Relaxed point defects in Y2Ti3O9 (Pnma)

Each is one defect in a periodic cell, named by the atoms that it adds and removes. Nearby atoms may have rearranged, and its site needn't be the most stable one. Unless it was free, the lattice is the bulk crystal's, which may come from another functional.

Al in place of one Ti atom (AlO72Ti23Y16, atomic moments summing to 0.9 μB), loosely relaxed in r2SCAN:
112
Lattice="0 7.6132 -5.2656 0 7.6132 5.2656 16.3773 0 0" pbc="T T T"
O 7.174 7.836 -4.3
O 1.572 8.122 -4.184
O 12.416 7.881 -4.074
O 4.23 7.851 -3.823
O 9.753 8.117 -3.733
O 15.364 7.856 -3.609
O 13.848 5.717 -3.182
O 8.318 5.688 -3.087
O 2.771 5.711 -2.931
Ti 13.654 7.663 -2.658
Y 0.283 9.524 -2.681
Y 11.247 9.497 -2.723
Ti 13.662 11.36 -2.663
Ti 2.683 3.846 -2.634
Ti 8.208 3.849 -2.65
Y 5.105 5.708 -2.567
Y 16.11 5.717 -2.573
Ti 2.722 7.588 -2.625
Ti 8.149 7.671 -2.628
O 13.589 9.52 -2.291
O 8.041 9.504 -2.168
O 2.548 9.55 -2.148
O 1.007 4.046 -1.658
O 1.011 7.404 -1.659
O 6.606 7.094 -1.552
O 1.05 11.639 -1.641
O 6.6 4.311 -1.532
O 6.6 11.931 -1.544
O 12.14 4.068 -1.44
O 12.144 7.347 -1.44
O 12.154 11.694 -1.434
O 3.957 4.029 -1.154
O 3.95 7.378 -1.182
O 3.949 11.605 -1.227
O 14.797 4.319 -1.095
O 14.803 7.109 -1.094
O 14.82 11.935 -1.093
O 9.19 4.032 -0.97
O 9.202 7.383 -0.984
O 9.193 11.652 -0.971
O 10.714 1.901 -0.551
O 16.253 1.915 -0.451
O 10.722 9.52 -0.548
O 16.243 9.524 -0.453
O 5.391 1.906 -0.294
O 5.407 9.517 -0.322
Y 7.926 5.723 -0.062
Y 13.322 5.714 -0.096
Y 7.918 13.336 -0.051
Y 13.324 13.329 -0.087
Ti 5.442 0.028 -0.009
Ti 5.498 3.746 0.021
Ti 0.032 3.799 0.015
Ti 10.919 3.851 -0.044
Ti 10.898 7.547 -0.018
Ti 5.452 7.645 0.04
Ti 16.371 7.612 -0.004
Y 3.055 9.504 0.034
Ti 0.023 11.425 -0.043
Ti 5.509 11.353 -0.028
Ti 10.928 11.462 -0.017
Ti 10.899 15.161 -0.023
Ti 16.369 15.217 0.004
Y 3.046 1.912 0.078
Y 8.457 1.906 0.058
Y 8.465 9.523 0.054
O 10.968 5.703 0.34
O 10.969 13.317 0.342
O 0.128 5.718 0.453
O 5.668 5.716 0.541
O 0.14 13.33 0.468
O 5.653 13.322 0.529
O 7.17 3.57 0.987
O 7.18 7.847 0.964
O 7.176 11.183 0.977
O 1.577 3.337 1.111
O 1.575 8.12 1.087
O 1.588 10.908 1.095
O 12.414 3.539 1.197
O 12.421 7.876 1.193
O 12.417 11.154 1.198
O 4.231 7.857 1.444
O 4.218 11.212 1.434
O 4.192 3.636 1.498
O 9.759 8.123 1.538
O 9.758 3.285 1.555
O 9.757 10.9 1.554
O 15.364 3.572 1.656
O 15.367 7.844 1.656
O 15.372 11.19 1.657
O 13.854 5.709 2.081
O 8.338 5.694 2.164
O 2.739 5.677 2.345
Y 11.262 9.509 2.543
Al 2.646 3.829 2.624
Ti 8.239 3.862 2.615
Ti 2.684 7.487 2.628
Ti 8.161 7.663 2.639
Ti 13.658 7.652 2.606
Y 0.267 9.509 2.584
Ti 13.701 11.352 2.612
Y 5.064 5.688 2.693
Y 16.132 5.697 2.682
O 13.602 9.514 2.974
O 8.034 9.499 3.101
O 2.518 9.523 3.182
O 0.996 7.388 3.606
O 6.603 7.088 3.705
O 12.148 7.343 3.826
O 3.954 7.351 4.074
O 14.807 7.1 4.174
O 9.197 7.377 4.28

Al in place of one Ti atom (AlO72Ti23Y16, charge +3), loosely relaxed in r2SCAN:
112
Lattice="0 7.6132 -5.2656 0 7.6132 5.2656 16.3773 0 0" pbc="T T T"
Ti 16.349 7.62 -5.236
O 7.183 7.852 -4.282
O 12.427 7.847 -4.089
O 1.57 8.183 -4.102
O 4.229 7.795 -3.794
O 9.77 8.113 -3.719
O 15.375 7.851 -3.594
O 13.855 5.715 -3.187
O 8.341 5.707 -3.099
O 2.718 5.767 -2.924
Y 5.073 5.754 -2.651
Y 11.267 9.534 -2.724
Ti 13.694 11.381 -2.658
Ti 2.67 3.908 -2.637
Y 16.132 5.741 -2.615
Ti 8.212 7.609 -2.628
Ti 2.689 7.656 -2.569
Ti 13.661 7.657 -2.633
Y 0.255 9.5 -2.591
O 13.634 9.522 -2.345
Al 2.658 11.44 -2.306
O 8.043 9.497 -2.182
O 2.482 9.562 -1.926
O 0.998 4.05 -1.656
O 6.583 4.306 -1.576
O 0.982 7.398 -1.629
O 0.997 11.627 -1.631
O 6.646 11.93 -1.551
O 12.138 4.036 -1.481
O 6.599 7.058 -1.528
O 12.144 7.393 -1.46
O 12.152 11.641 -1.489
O 3.95 4.099 -1.216
O 3.959 7.403 -1.158
O 4.05 11.649 -1.215
O 14.766 4.323 -1.065
O 14.789 7.081 -1.081
O 14.806 11.936 -1.091
O 9.187 4.029 -0.982
O 9.185 7.378 -0.972
O 9.215 11.629 -0.987
O 10.713 9.511 -0.553
O 10.728 1.903 -0.532
O 16.37 1.96 -0.418
O 16.183 9.504 -0.391
O 5.357 1.926 -0.242
Ti 5.492 3.809 -0.203
O 5.437 9.487 -0.241
Y 3.013 1.696 -0.12
Ti 16.221 3.854 -0.089
Ti 10.881 11.467 -0.077
Y 7.95 13.311 -0.075
Y 13.303 13.338 -0.099
Ti 5.543 0.073 0.02
Y 8.465 1.912 0.032
Ti 10.886 3.85 -0.022
Y 7.934 5.689 -0.031
Y 13.256 5.741 -0.037
Ti 5.517 7.635 0
Ti 10.871 7.581 -0.019
Ti 16.351 7.587 0.006
Y 8.43 9.513 0.036
Ti 5.473 11.386 0.002
Ti 16.365 11.41 0.01
Ti 10.892 15.178 -0.005
Y 3.108 9.478 0.217
O 10.938 5.714 0.286
O 10.97 13.318 0.288
O 0.142 13.357 0.44
O 0.148 5.683 0.467
O 5.686 13.337 0.483
O 5.61 5.603 0.58
O 7.16 3.558 0.97
O 7.186 7.789 0.975
O 7.21 11.206 0.967
O 2.079 3.428 1.11
O 1.571 8.058 1.086
O 1.571 10.946 1.072
O 12.442 11.181 1.14
O 12.455 3.605 1.153
O 12.435 7.815 1.171
O 3.558 3.368 1.35
O 4.244 11.267 1.446
O 9.771 3.297 1.525
O 4.246 7.74 1.469
O 9.776 8.127 1.532
O 9.792 10.913 1.536
O 15.478 3.57 1.672
O 15.391 7.82 1.688
O 15.381 11.225 1.687
O 13.883 5.703 2.11
O 8.336 5.706 2.189
O 2.764 5.629 2.453
Ti 13.623 11.397 2.544
Ti 8.146 3.793 2.596
Ti 2.66 7.427 2.584
Ti 8.215 7.618 2.626
Ti 13.693 7.678 2.618
Y 0.285 9.514 2.57
Y 11.267 9.502 2.57
Ti 8.269 11.423 2.571
Y 16.145 5.704 2.706
Y 5.125 5.744 2.773
O 13.611 9.524 2.917
O 2.569 9.539 3.007
O 8.067 9.518 3.061
O 6.621 7.146 3.732
O 1.047 7.431 3.658
O 12.157 7.393 3.809
O 3.958 7.414 4.086
O 14.816 7.148 4.199
O 9.208 7.394 4.286

Al in place of one Ti atom (AlO72Ti23Y16, charge +2, atomic moments summing to 0.8 μB), loosely relaxed in r2SCAN:
112
Lattice="0 7.6132 -5.2656 0 7.6132 5.2656 16.3773 0 0" pbc="T T T"
Ti 16.334 7.613 -5.234
O 7.179 7.86 -4.278
O 12.425 7.881 -4.083
O 1.571 8.188 -4.092
O 4.225 7.796 -3.798
O 9.766 8.114 -3.721
O 15.373 7.857 -3.59
O 13.85 5.715 -3.197
O 8.339 5.707 -3.101
O 2.723 5.765 -2.93
Y 11.263 9.538 -2.744
Ti 2.671 3.911 -2.639
Y 16.119 5.74 -2.615
Y 5.069 5.755 -2.644
Ti 2.675 7.647 -2.562
Ti 8.232 7.616 -2.627
Ti 13.634 7.663 -2.65
Y 0.244 9.506 -2.584
O 13.627 9.523 -2.318
Al 2.657 11.441 -2.299
O 8.045 9.497 -2.177
O 2.479 9.559 -1.916
O 0.999 4.059 -1.655
O 6.583 4.307 -1.577
O 0.982 7.392 -1.624
O 0.998 11.634 -1.628
O 6.651 11.934 -1.551
O 12.137 4.069 -1.476
O 6.598 7.056 -1.524
O 12.141 7.358 -1.455
O 12.153 11.669 -1.483
O 3.951 4.112 -1.213
O 3.96 7.399 -1.159
O 4.057 11.661 -1.223
O 14.772 4.323 -1.065
O 14.792 7.081 -1.081
O 14.81 11.936 -1.091
O 9.189 4.033 -0.985
O 9.186 7.376 -0.97
O 9.219 11.631 -0.989
O 10.731 1.904 -0.55
O 10.716 9.51 -0.565
O 16.375 1.959 -0.421
O 16.183 9.506 -0.387
O 5.432 9.488 -0.253
O 5.345 1.927 -0.244
Ti 5.49 3.81 -0.206
Y 3.004 1.687 -0.126
Ti 16.225 3.852 -0.09
Y 13.259 5.739 -0.053
Ti 10.899 11.478 -0.089
Y 7.958 13.309 -0.075
Y 13.309 13.334 -0.116
Ti 5.553 0.078 0.021
Y 8.48 1.914 0.036
Ti 10.903 3.86 -0.037
Y 7.941 5.689 -0.031
Ti 5.525 7.65 -0.001
Ti 10.897 7.577 -0.035
Ti 16.334 7.581 0.011
Y 8.44 9.515 0.036
Ti 5.466 11.388 0.01
Ti 16.354 11.41 0.009
Ti 10.924 15.177 -0.029
Y 3.104 9.484 0.227
O 10.946 5.715 0.312
O 10.977 13.319 0.313
O 0.14 13.359 0.45
O 0.151 5.685 0.473
O 5.69 13.339 0.492
O 5.612 5.601 0.586
O 7.159 3.553 0.968
O 7.182 7.793 0.979
O 7.209 11.201 0.966
O 2.064 3.418 1.112
O 1.571 8.056 1.088
O 1.57 10.945 1.074
O 12.442 11.152 1.146
O 12.459 3.578 1.158
O 12.438 7.846 1.174
O 3.538 3.346 1.356
O 4.247 11.253 1.446
O 9.77 3.295 1.52
O 4.245 7.746 1.467
O 9.773 8.129 1.529
O 9.789 10.911 1.533
O 15.479 3.567 1.668
O 15.391 7.822 1.693
O 15.379 11.222 1.688
O 13.883 5.702 2.097
O 8.334 5.706 2.185
O 2.771 5.626 2.439
Y 11.269 9.503 2.549
Ti 13.608 11.389 2.543
Ti 8.15 3.797 2.595
Ti 13.678 3.759 2.59
Ti 2.652 7.418 2.584
Ti 8.232 7.623 2.627
Ti 13.668 7.684 2.604
Y 0.285 9.515 2.572
Ti 8.274 11.425 2.569
Y 16.135 5.698 2.709
Y 5.128 5.742 2.778
O 13.606 9.523 2.944
O 2.567 9.537 3.011
O 8.068 9.517 3.068
O 6.621 7.146 3.733
O 1.05 7.423 3.662
O 12.156 7.355 3.813
O 3.96 7.407 4.086
O 14.822 7.146 4.198
O 9.21 7.391 4.286

Al in place of one Ti atom (AlO144Ti47Y32, charge -1), relaxed in r2SCAN:
224
Lattice="0 7.6132 -10.5311 0 7.6132 10.5311 16.3773 0 0" pbc="T T T"
O 7.175 7.846 -9.564
O 1.566 8.116 -9.451
O 12.416 7.876 -9.345
O 4.228 7.858 -9.095
O 9.758 8.122 -8.996
O 15.363 7.852 -8.875
Ti 2.72 7.57 -7.886
Ti 8.181 7.611 -7.905
Ti 13.656 7.664 -7.922
Y 5.116 5.713 -7.821
Y 16.107 5.714 -7.849
O 13.589 9.515 -7.566
O 2.551 9.545 -7.42
O 8.05 9.514 -7.442
O 1.012 7.395 -6.924
O 6.608 7.104 -6.813
O 12.14 7.351 -6.714
O 3.944 7.361 -6.454
O 14.8 7.1 -6.36
O 9.192 7.376 -6.246
O 10.707 9.515 -5.823
O 16.239 9.514 -5.728
O 5.41 9.512 -5.596
Y 13.304 5.708 -5.359
Ti 10.903 3.854 -5.282
Y 7.91 5.707 -5.322
Ti 10.9 7.56 -5.289
Ti 16.372 7.617 -5.266
Ti 5.458 7.673 -5.245
Y 3.04 9.527 -5.236
Y 8.44 9.523 -5.217
O 10.96 5.708 -4.938
O 0.135 5.709 -4.809
O 5.653 5.707 -4.716
O 7.171 3.571 -4.296
O 7.174 7.841 -4.293
O 7.173 11.195 -4.29
O 1.57 3.291 -4.177
O 1.566 8.129 -4.178
O 1.57 10.902 -4.166
O 12.413 3.543 -4.078
O 12.411 7.876 -4.08
O 12.416 11.155 -4.079
O 4.228 3.535 -3.827
O 4.222 7.886 -3.828
O 4.219 11.146 -3.817
O 9.755 3.292 -3.733
O 9.758 8.123 -3.73
O 9.759 10.905 -3.73
O 15.361 3.57 -3.613
O 15.358 7.845 -3.613
O 15.362 11.19 -3.609
O 13.843 5.709 -3.193
O 8.323 5.707 -3.102
O 2.779 5.708 -2.97
Ti 13.645 7.66 -2.655
Y 0.258 9.521 -2.688
Y 11.248 9.519 -2.722
Ti 8.165 11.413 -2.658
Ti 13.668 11.361 -2.664
Ti 8.167 3.806 -2.631
Ti 13.657 3.754 -2.644
Ti 2.725 3.85 -2.62
Y 16.101 5.706 -2.585
Ti 2.721 7.567 -2.623
Ti 8.186 7.609 -2.636
Ti 2.728 11.459 -2.615
Y 5.125 13.317 -2.562
Y 16.104 13.318 -2.586
Y 5.129 5.702 -2.544
O 13.592 1.902 -2.302
O 13.593 9.512 -2.3
O 8.046 1.899 -2.18
O 8.047 9.511 -2.175
O 2.522 1.902 -2.066
O 2.514 9.514 -2.064
O 1.011 4.041 -1.662
O 1.002 7.377 -1.664
O 1.003 11.653 -1.657
O 6.619 4.312 -1.546
O 6.617 7.1 -1.546
O 6.613 11.927 -1.543
O 12.141 4.069 -1.447
O 12.14 7.344 -1.446
O 12.14 11.678 -1.447
O 3.954 4.07 -1.192
O 3.96 7.349 -1.199
O 3.959 11.686 -1.186
O 14.8 4.316 -1.102
O 14.794 7.101 -1.099
O 14.795 11.931 -1.092
O 9.2 4.037 -0.984
O 9.201 7.375 -0.983
O 9.197 11.647 -0.98
O 10.714 1.9 -0.557
O 10.716 9.512 -0.554
O 16.255 1.908 -0.458
O 16.226 9.517 -0.462
O 5.388 1.904 -0.322
O 5.404 9.516 -0.327
Y 7.918 5.704 -0.062
Y 13.317 5.701 -0.087
Y 7.922 13.317 -0.057
Y 13.306 13.319 -0.089
Ti 5.459 0.056 0.005
Y 8.453 1.904 0.043
Ti 0.035 3.808 0.012
Ti 10.905 3.855 -0.021
Ti 10.906 7.557 -0.017
Ti 16.365 7.615 -0.01
Ti 5.462 7.663 0.025
Y 8.458 9.516 0.048
Ti 5.462 11.371 0.018
Ti 16.373 11.42 -0.006
Ti 10.899 11.471 -0.032
Ti 10.903 15.172 -0.022
Y 3.044 1.927 0.119
Ti 5.428 3.764 0.069
Y 3.06 9.509 0.102
O 10.967 5.705 0.332
O 10.962 13.322 0.331
O 0.119 5.714 0.453
O 5.671 5.712 0.547
O 0.128 13.324 0.461
O 5.666 13.32 0.549
O 7.176 3.572 0.974
O 7.18 7.846 0.968
O 7.176 11.182 0.972
O 1.572 3.343 1.119
O 1.559 8.112 1.083
O 1.564 10.913 1.082
O 12.418 3.543 1.186
O 12.419 7.87 1.188
O 12.417 11.159 1.186
O 4.221 7.852 1.434
O 4.228 11.164 1.446
O 9.76 3.292 1.533
O 4.207 3.583 1.461
O 9.76 8.121 1.537
O 9.759 10.907 1.539
O 15.361 3.568 1.652
O 15.36 7.85 1.653
O 15.362 11.186 1.656
O 13.852 5.707 2.08
O 13.848 13.323 2.078
O 8.341 5.707 2.161
O 8.323 13.321 2.167
O 2.74 5.671 2.329
O 2.771 13.323 2.302
Y 11.248 1.902 2.543
Y 11.248 9.515 2.54
Y 0.282 1.913 2.578
Al 2.688 3.818 2.639
Ti 8.184 3.809 2.626
Ti 13.661 3.752 2.611
Ti 2.685 7.471 2.627
Ti 8.176 7.604 2.63
Ti 13.66 7.66 2.612
Y 0.271 9.516 2.582
Ti 8.186 11.416 2.628
Ti 13.653 11.366 2.609
Y 5.064 5.659 2.705
Y 16.131 5.693 2.683
Ti 2.713 11.462 2.652
O 13.592 9.514 2.963
O 8.045 9.512 3.091
O 2.519 9.525 3.161
O 1.051 4.018 3.624
O 0.992 7.39 3.609
O 1.002 11.657 3.607
O 6.617 4.317 3.712
O 6.602 7.085 3.705
O 6.609 11.93 3.716
O 12.147 4.068 3.822
O 12.142 7.345 3.82
O 12.142 11.679 3.82
O 3.935 4.037 4.063
O 3.946 7.353 4.068
O 3.949 11.682 4.077
O 14.817 4.317 4.163
O 14.799 7.1 4.174
O 14.799 11.931 4.172
O 9.197 4.043 4.285
O 9.191 7.371 4.287
O 9.193 11.653 4.285
O 10.71 9.512 4.706
O 16.23 9.519 4.802
O 5.405 9.516 4.922
Ti 0.038 3.812 5.235
Ti 5.396 3.776 5.222
Ti 10.902 3.856 5.245
Y 7.903 5.7 5.215
Y 13.315 5.701 5.173
Ti 10.902 7.556 5.241
Ti 16.365 7.617 5.269
Ti 5.45 7.658 5.255
Y 3.046 9.506 5.318
Y 8.452 9.514 5.312
Ti 5.461 11.368 5.277
Ti 16.373 11.418 5.265
O 10.97 5.707 5.6
O 0.138 5.717 5.725
O 5.642 5.708 5.797
O 7.17 7.838 6.231
O 1.564 8.126 6.357
O 12.412 7.878 6.452
O 4.221 7.874 6.697
O 9.756 8.122 6.801
O 15.358 7.85 6.922
O 13.842 5.711 7.344
O 8.324 5.709 7.437
O 2.772 5.706 7.57
Y 0.266 9.518 7.85
Y 11.245 9.519 7.804
Ti 2.722 7.563 7.916
Ti 8.181 7.609 7.887
Ti 13.647 7.662 7.877
O 1.001 7.378 8.869
O 6.614 7.099 8.984
O 12.139 7.347 9.083
O 3.961 7.334 9.332
O 14.797 7.105 9.437
O 9.197 7.378 9.549
Ti 16.373 7.611 10.529
